Relaxed structures from a DFT study of Mg on Ga's site at the Ga core of the 30° Shockley partial in GaAs (F-43m)

They can include metastable forms and reference structures, such as a clean host or a free molecule. Learned potentials proposed many of the starting structures, and made any amorphous part.

The defect in the dipole's cell (As288Ga287Mg, net moment 1 μB), relaxed in r2SCAN:
576
Lattice="21.4436 -19.6645 0.9696 20.3312 19.6645 -0.8532 0 0 16.0337" pbc="T T T"
As 12.493 9.399 -0.355
Ga 28.725 10.227 -0.285
As 17.196 6.129 -0.182
Ga 26.454 6.947 -0.187
As 19.488 9.395 -0.164
As 26.426 9.395 -0.201
Ga 14.827 10.208 -0.235
Ga 21.805 10.209 -0.154
As 14.853 12.671 -0.215
As 21.912 2.852 -0.059
Ga 17.261 3.677 -0.115
Ga 24.212 3.672 -0.075
As 24.152 6.124 -0.14
Ga 19.515 6.941 -0.146
As 21.806 12.663 -0.126
Ga 17.184 13.483 -0.14
Ga 24.117 13.48 -0.149
As 17.246 15.939 -0.064
As 24.138 15.933 -0.079
Ga 15.217 0.408 0.048
Ga 19.577 16.776 -0.03
As 12.97 -0.46 0.114
Ga 22.037 0.4 0.057
Ga 12.991 -2.92 0.278
Ga 26.837 -2.876 0.265
As 29.285 -6.952 0.415
As 31.624 -3.61 0.423
Ga 10.735 -6.303 0.466
Ga 31.613 -6.091 0.51
As 10.759 -3.896 0.472
As 8.396 -7.006 0.597
Ga 6.105 -2.9 0.725
Ga 33.982 -2.807 0.829
As 6.141 -0.429 0.882
Ga 3.902 0.44 0.965
As 41.201 -0.424 1.087
As 34.109 -0.341 1.149
Ga 38.923 0.42 1.135
As 4.223 2.883 1.202
Ga 6.59 3.677 1.278
As 6.638 6.137 1.375
Ga 34.486 3.75 1.481
As 34.528 6.191 1.525
Ga 8.984 6.922 1.559
Ga 11.327 10.243 1.623
As 11.43 2.805 1.678
As 32.176 3.021 1.673
As 13.691 6.125 1.723
Ga 29.888 7.039 1.705
As 29.886 9.465 1.712
As 9.585 -0.625 1.769
Ga 13.746 3.666 1.798
As 27.615 6.144 1.812
Ga 16.017 6.94 1.807
As 16.002 9.397 1.781
As 22.963 9.392 1.847
Ga 18.326 10.21 1.837
Ga 25.271 10.209 1.813
As 25.266 12.658 1.838
As 18.439 2.857 1.916
As 25.375 2.859 1.938
Ga 20.746 3.672 1.933
Ga 27.669 3.689 1.875
As 20.682 6.125 1.869
Ga 22.992 6.94 1.864
As 18.341 12.667 1.865
Ga 20.661 13.486 1.889
As 30.008 -0.414 2.014
Ga 11.775 0.388 2.049
As 20.709 15.942 1.964
Ga 23.026 16.775 1.953
As 16.305 -0.417 2.099
As 23.189 -0.424 2.086
Ga 18.595 0.408 2.069
Ga 25.47 0.407 2.075
As 18.729 -16.784 2.189
Ga 21.045 -15.954 2.166
As 21.108 -13.5 2.247
As 21.038 -3.689 2.201
Ga 16.417 -2.869 2.213
Ga 23.346 -2.875 2.21
Ga 16.5 -12.663 2.302
Ga 23.43 -12.685 2.262
As 16.503 -10.216 2.331
As 23.449 -10.229 2.292
Ga 18.813 -9.404 2.289
Ga 25.774 -9.42 2.341
As 18.788 -6.953 2.276
As 25.762 -6.962 2.317
Ga 14.164 -6.155 2.344
Ga 21.098 -6.14 2.264
As 14.128 -3.706 2.294
As 28.041 -3.688 2.306
Ga 30.358 -2.83 2.348
Ga 28.086 -6.146 2.39
Ga 9.565 -3.013 2.407
Ga 32.136 0.675 2.366
As 30.449 -10.266 2.489
Ga 11.88 -9.435 2.464
As 11.873 -7.002 2.486
As 32.79 -6.944 2.545
Ga 7.24 -6.195 2.62
Ga 35.129 -6.151 2.741
As 7.254 -3.753 2.675
As 35.182 -3.687 2.81
Ga 7.497 0.401 2.775
Ga 37.54 -2.889 2.912
As 2.819 -0.425 2.965
Ga 0.546 0.423 3.013
As 37.762 -0.431 3.105
Ga 35.482 0.393 3.149
As 7.804 2.821 3.269
As 35.616 2.868 3.434
Ga 10.181 3.585 3.611
As 10.165 6.071 3.592
Ga 33.38 7.001 3.552
Ga 31.077 3.861 3.7
As 31.05 6.274 3.691
Ga 12.494 6.925 3.701
As 12.496 9.401 3.652
Ga 28.73 10.249 3.734
As 14.936 2.853 3.845
As 17.194 6.126 3.828
Ga 26.458 6.958 3.819
As 19.491 9.396 3.845
As 26.431 9.407 3.809
Ga 14.827 10.215 3.77
As 14.848 12.68 3.787
As 28.84 2.868 3.867
Ga 17.255 3.672 3.898
Ga 24.216 3.677 3.933
As 24.156 6.13 3.872
Ga 19.513 6.941 3.864
Ga 21.808 10.213 3.855
As 21.818 12.669 3.882
Ga 17.181 13.486 3.869
Ga 24.133 13.492 3.86
As 17.237 15.944 3.947
As 24.18 15.948 3.926
Ga 28.91 0.391 4.043
As 21.917 2.855 3.953
Ga 19.568 16.775 3.981
As 12.793 -0.438 4.136
As 19.76 -0.416 4.085
As 26.629 -0.422 4.098
Ga 15.093 0.407 4.067
Ga 22.049 0.405 4.081
As 22.188 -16.782 4.16
Ga 17.583 -15.955 4.21
Ga 24.521 -15.954 4.183
As 17.576 -3.687 4.222
As 24.528 -3.693 4.236
Ga 19.876 -2.867 4.196
As 17.642 -13.498 4.288
As 24.588 -13.499 4.268
Ga 19.955 -12.679 4.259
Ga 26.923 -12.692 4.339
As 19.967 -10.224 4.291
Ga 15.351 -9.403 4.347
Ga 22.284 -9.41 4.293
As 15.328 -6.957 4.34
As 22.266 -6.956 4.277
Ga 17.631 -6.137 4.281
Ga 24.585 -6.147 4.306
Ga 12.947 -2.887 4.283
Ga 26.842 -2.869 4.275
As 13.05 -10.231 4.438
As 26.952 -10.229 4.357
As 29.296 -6.941 4.418
As 31.654 -3.589 4.415
Ga 29.286 -9.417 4.467
Ga 10.687 -6.148 4.475
Ga 31.625 -6.077 4.51
As 10.655 -3.69 4.477
As 8.388 -6.976 4.614
Ga 6.169 -2.895 4.729
Ga 34.038 -2.856 4.823
As 6.38 -0.433 4.826
Ga 4.073 0.413 4.929
Ga 32.256 0.658 4.865
As 41.16 -0.424 5.106
As 34.387 -0.432 5.19
Ga 38.88 0.421 5.151
As 4.25 2.871 5.2
Ga 6.608 3.662 5.274
As 6.651 6.129 5.371
Ga 34.517 3.772 5.46
As 34.541 6.206 5.532
As 32.238 2.984 5.642
Ga 8.991 6.919 5.562
Ga 11.328 10.245 5.629
As 11.402 2.799 5.695
As 13.684 6.117 5.735
Ga 29.9 7.021 5.717
As 29.89 9.454 5.723
Ga 13.727 3.654 5.813
As 27.618 6.146 5.818
Ga 16.011 6.938 5.814
As 16 9.397 5.786
Ga 18.325 10.211 5.844
Ga 25.268 10.209 5.823
As 18.436 2.858 5.925
As 25.381 2.859 5.946
Ga 20.744 3.674 5.942
Ga 27.671 3.693 5.851
As 20.68 6.126 5.878
Ga 22.99 6.941 5.872
As 22.96 9.393 5.857
As 18.343 12.669 5.871
As 25.262 12.656 5.853
Ga 20.665 13.49 5.893
As 30.264 -0.346 6.008
As 20.72 15.946 5.965
Ga 23.041 16.784 5.95
As 16.293 -0.417 6.073
As 23.211 -0.419 6.107
Ga 11.6 0.374 6.13
Ga 18.582 0.408 6.061
Ga 25.504 0.407 6.092
As 18.725 -16.783 6.195
Ga 21.044 -15.953 6.174
As 21.044 -3.683 6.215
Ga 16.401 -2.867 6.211
Ga 23.355 -2.87 6.222
As 21.108 -13.497 6.254
Ga 16.513 -12.654 6.307
Ga 23.43 -12.677 6.271
As 16.508 -10.208 6.342
As 23.454 -10.221 6.3
Ga 18.817 -9.397 6.3
Ga 25.781 -9.41 6.349
As 18.79 -6.947 6.288
As 25.778 -6.95 6.323
Ga 14.157 -6.147 6.343
Ga 21.102 -6.135 6.275
As 14.11 -3.698 6.286
As 28.077 -3.663 6.306
Ga 30.399 -2.79 6.335
Ga 11.877 -9.425 6.443
As 11.862 -6.989 6.444
Ga 28.106 -6.128 6.394
As 30.452 -10.266 6.495
As 32.791 -6.941 6.55
Ga 7.232 -6.188 6.644
Ga 9.534 -2.963 6.565
As 7.238 -3.755 6.718
Ga 35.134 -6.167 6.758
As 35.19 -3.705 6.835
Ga 37.541 -2.888 6.933
As 2.873 -0.415 6.916
Ga 7.409 0.407 6.931
As 9.577 -0.599 7.034
Ga 0.585 0.421 6.982
As 37.758 -0.427 7.156
Ga 35.498 0.458 7.193
As 7.769 2.837 7.296
As 35.626 2.907 7.439
Ga 10.156 3.582 7.625
As 10.159 6.069 7.604
Ga 33.382 7.014 7.554
Ga 31.081 3.765 7.662
As 31.077 6.205 7.688
Ga 12.488 6.925 7.71
As 12.494 9.402 7.66
Ga 28.725 10.238 7.741
As 17.193 6.132 7.836
Ga 26.455 6.948 7.827
As 26.428 9.397 7.817
Ga 14.829 10.207 7.779
As 14.856 12.668 7.798
As 14.941 2.846 7.853
As 28.826 2.893 7.872
Ga 17.249 3.678 7.905
Ga 24.215 3.675 7.939
As 24.152 6.126 7.879
Ga 19.511 6.943 7.872
As 19.488 9.397 7.854
Ga 21.804 10.214 7.863
As 21.809 12.669 7.893
Ga 17.187 13.485 7.877
Ga 24.121 13.491 7.869
As 24.156 15.944 7.94
Ga 29.032 0.453 7.987
As 21.914 2.853 7.96
As 17.251 15.944 7.956
Ga 19.586 16.777 7.987
As 12.897 -0.434 8.118
As 19.733 -0.413 8.093
As 26.736 -0.411 8.088
Ga 15.156 0.397 8.073
Ga 22.034 0.402 8.086
As 22.197 -16.782 8.161
Ga 24.531 -15.96 8.181
Ga 17.605 -15.945 8.222
As 17.559 -3.68 8.228
As 24.553 -3.681 8.242
Ga 19.863 -2.864 8.202
As 17.649 -13.491 8.297
As 24.593 -13.502 8.268
Ga 19.962 -12.674 8.268
Ga 26.93 -12.702 8.339
As 19.975 -10.219 8.298
Ga 22.292 -9.404 8.301
As 15.312 -6.949 8.347
As 22.278 -6.949 8.283
Ga 17.619 -6.131 8.288
Ga 24.599 -6.137 8.311
Ga 12.951 -2.888 8.294
Ga 26.877 -2.865 8.279
As 13.032 -10.209 8.442
As 26.954 -10.235 8.363
Ga 15.342 -9.397 8.354
As 29.295 -6.944 8.427
As 31.637 -3.603 8.424
Ga 29.286 -9.421 8.473
Ga 10.725 -6.25 8.489
Ga 31.624 -6.092 8.521
As 10.716 -3.844 8.494
As 8.396 -6.995 8.621
Ga 6.125 -2.869 8.747
Ga 34.002 -2.889 8.829
As 6.211 -0.406 8.912
Ga 3.956 0.425 8.975
As 41.224 -0.423 9.104
As 34.296 -0.425 9.155
Ga 38.945 0.423 9.154
As 4.228 2.877 9.217
Ga 6.591 3.671 9.29
As 6.641 6.134 9.389
Ga 34.551 3.778 9.485
As 34.539 6.21 9.537
Ga 32.233 0.663 9.648
Ga 8.986 6.917 9.572
Ga 11.326 10.242 9.639
As 11.415 2.795 9.701
As 32.231 3.046 9.702
As 13.686 6.122 9.741
Ga 29.912 6.999 9.709
As 29.895 9.437 9.72
Ga 13.728 3.661 9.814
As 27.623 6.143 9.825
Ga 16.011 6.94 9.824
As 15.999 9.398 9.8
Ga 25.268 10.209 9.829
As 18.43 2.856 9.932
As 25.383 2.855 9.948
Ga 20.739 3.672 9.948
Ga 27.668 3.693 9.885
As 20.677 6.125 9.885
Ga 22.987 6.941 9.88
As 22.959 9.392 9.864
Ga 18.323 10.211 9.854
As 18.339 12.669 9.884
As 25.263 12.657 9.856
Ga 20.661 13.489 9.906
As 9.511 -0.608 9.951
As 20.713 15.945 9.984
Ga 23.033 16.779 9.969
As 16.268 -0.415 10.122
As 23.238 -0.418 10.088
As 30.147 -0.407 10.103
Ga 11.694 0.366 10.097
Ga 18.564 0.407 10.087
Ga 25.541 0.404 10.073
As 18.737 -16.78 10.208
Ga 21.054 -15.953 10.182
As 21.047 -3.682 10.212
Ga 16.396 -2.865 10.23
Ga 23.359 -2.87 10.222
As 21.114 -13.497 10.261
Ga 16.516 -12.654 10.317
Ga 23.437 -12.682 10.276
As 16.508 -10.208 10.344
As 23.457 -10.224 10.307
Ga 18.818 -9.397 10.304
As 25.777 -6.953 10.332
As 18.792 -6.947 10.288
Ga 21.104 -6.134 10.277
As 14.102 -3.693 10.307
As 28.077 -3.672 10.326
Ga 25.783 -9.414 10.355
Ga 14.151 -6.143 10.361
Ga 28.104 -6.137 10.408
Ga 30.421 -2.864 10.394
As 30.449 -10.268 10.505
Ga 11.876 -9.425 10.477
As 11.859 -6.988 10.504
Ga 9.545 -2.959 10.475
As 32.787 -6.944 10.565
Ga 7.233 -6.188 10.639
As 7.249 -3.753 10.702
Ga 35.132 -6.173 10.761
As 35.186 -3.713 10.833
Ga 37.535 -2.887 10.93
Ga 7.525 0.397 10.904
As 2.843 -0.421 10.98
Ga 0.563 0.421 11.033
As 37.754 -0.422 11.116
Ga 35.496 0.462 11.203
As 7.782 2.835 11.302
As 35.619 2.915 11.476
Ga 10.158 3.579 11.622
As 10.162 6.067 11.613
Ga 33.386 6.995 11.572
As 31.067 6.222 11.7
Ga 12.489 6.923 11.718
As 12.493 9.399 11.671
Ga 28.735 10.234 11.74
Ga 31.057 3.794 11.766
As 17.188 6.123 11.845
Ga 26.459 6.954 11.834
As 26.431 9.402 11.822
Ga 14.824 10.214 11.791
As 14.844 12.679 11.815
As 14.925 2.846 11.861
As 28.814 2.88 11.899
Ga 17.246 3.668 11.915
Ga 24.215 3.676 11.944
As 24.156 6.127 11.882
Ga 19.508 6.938 11.881
As 19.487 9.393 11.861
Ga 21.804 10.211 11.871
As 21.814 12.667 11.9
Ga 17.176 13.488 11.886
Ga 24.128 13.489 11.876
As 24.173 15.946 11.949
As 21.916 2.854 11.961
As 17.229 15.947 11.966
Ga 19.562 16.776 11.997
As 19.765 -0.417 12.082
As 26.692 -0.42 12.105
Ga 15.062 0.398 12.107
Ga 22.056 0.403 12.071
Ga 28.98 0.437 12.121
As 22.19 -16.783 12.179
Ga 24.522 -15.956 12.195
Ga 17.599 -15.944 12.233
As 17.575 -3.688 12.229
As 24.538 -3.689 12.247
Ga 19.876 -2.868 12.204
As 12.75 -0.437 12.197
As 17.649 -13.489 12.307
As 24.588 -13.501 12.284
Ga 19.962 -12.675 12.274
As 19.972 -10.22 12.305
Ga 22.289 -9.408 12.306
As 15.327 -6.959 12.348
As 22.27 -6.953 12.289
Ga 17.631 -6.138 12.293
Ga 24.59 -6.146 12.319
Ga 12.937 -2.883 12.313
Ga 26.858 -2.874 12.293
Ga 26.922 -12.694 12.35
As 13.048 -10.237 12.446
As 26.95 -10.231 12.374
Ga 15.35 -9.405 12.36
As 29.293 -6.947 12.441
Ga 29.285 -9.422 12.482
Ga 10.682 -6.149 12.511
Ga 31.622 -6.086 12.538
As 10.645 -3.69 12.527
As 31.658 -3.602 12.473
As 8.387 -6.99 12.624
Ga 6.161 -2.901 12.748
Ga 34.057 -2.862 12.844
As 6.346 -0.437 12.895
Ga 4.05 0.417 12.976
As 34.332 -0.44 13.115
As 41.148 -0.422 13.119
Ga 38.861 0.419 13.174
As 4.242 2.875 13.222
Ga 6.595 3.681 13.289
As 6.643 6.14 13.393
Ga 34.503 3.81 13.52
As 34.551 6.235 13.56
Ga 8.987 6.921 13.578
Ga 11.326 10.242 13.649
As 11.382 2.779 13.723
As 32.225 3.058 13.726
Ga 29.904 7.007 13.726
As 29.892 9.441 13.727
Ga 13.719 3.64 13.829
As 13.676 6.106 13.752
As 27.616 6.147 13.833
Ga 16.006 6.93 13.832
As 15.995 9.391 13.806
Ga 25.268 10.202 13.837
As 18.44 2.855 13.936
Ga 27.652 3.697 13.904
As 20.681 6.123 13.891
Ga 22.991 6.937 13.886
As 22.96 9.388 13.871
Ga 18.321 10.207 13.861
As 25.258 12.65 13.868
As 18.338 12.665 13.887
Ga 20.659 13.486 13.91
As 25.367 2.855 13.957
Ga 20.747 3.671 13.954
As 20.709 15.943 13.982
Ga 23.027 16.78 13.967
As 16.316 -0.424 14.078
As 23.199 -0.424 14.097
Ga 18.601 0.406 14.065
Ga 25.487 0.402 14.079
As 18.72 -16.786 14.22
Ga 21.04 -15.956 14.193
As 21.042 -3.686 14.223
Ga 16.414 -2.875 14.226
Ga 23.351 -2.874 14.231
As 30.073 -0.441 14.153
Mg 32.335 0.603 14.208
As 21.103 -13.502 14.272
Ga 23.425 -12.684 14.286
Ga 16.522 -12.642 14.329
As 23.445 -10.23 14.316
Ga 18.821 -9.394 14.315
As 25.757 -6.971 14.342
As 18.793 -6.946 14.3
Ga 21.103 -6.137 14.287
As 14.124 -3.711 14.294
As 28.034 -3.712 14.334
Ga 11.622 0.37 14.257
As 16.512 -10.2 14.357
Ga 25.77 -9.426 14.366
Ga 14.165 -6.16 14.358
Ga 28.08 -6.163 14.417
Ga 30.343 -2.858 14.393
As 30.448 -10.266 14.514
Ga 11.881 -9.446 14.458
As 11.873 -7.013 14.456
As 32.785 -6.946 14.577
Ga 9.53 -3.011 14.634
Ga 7.231 -6.209 14.653
As 7.227 -3.772 14.736
Ga 35.124 -6.157 14.786
As 35.17 -3.695 14.877
As 2.838 -0.417 14.943
Ga 37.523 -2.892 14.953
Ga 0.557 0.422 15.002
Ga 7.341 0.425 14.985
As 37.723 -0.431 15.179
Ga 35.445 0.421 15.196
As 9.515 -0.619 15.261
As 7.757 2.847 15.313
As 35.608 2.889 15.471
Ga 10.151 3.592 15.646
As 10.154 6.075 15.623
Ga 33.371 7.013 15.586
Ga 31.055 3.827 15.717
As 31.049 6.252 15.731
Ga 12.488 6.923 15.727
As 14.95 2.848 15.867
As 28.809 2.88 15.896
Ga 28.857 0.416 16.044
As 19.742 -0.417 16.101
As 26.598 -0.428 16.119
As 22.189 -16.783 16.182
Ga 17.583 -15.952 16.243
Ga 24.522 -15.957 16.198
As 17.57 -3.686 16.243
Ga 19.871 -2.868 16.216
As 17.642 -13.496 16.318
As 24.586 -13.502 16.287
Ga 19.955 -12.68 16.286
As 19.968 -10.226 16.315
Ga 22.284 -9.413 16.319
As 22.264 -6.959 16.301
Ga 24.582 -6.151 16.33
Ga 17.626 -6.137 16.305
As 24.523 -3.697 16.26
Ga 26.922 -12.7 16.36
As 26.947 -10.237 16.383
Ga 15.344 -9.403 16.373
As 15.321 -6.956 16.363
As 13.035 -10.213 16.463
Ga 29.281 -9.425 16.493
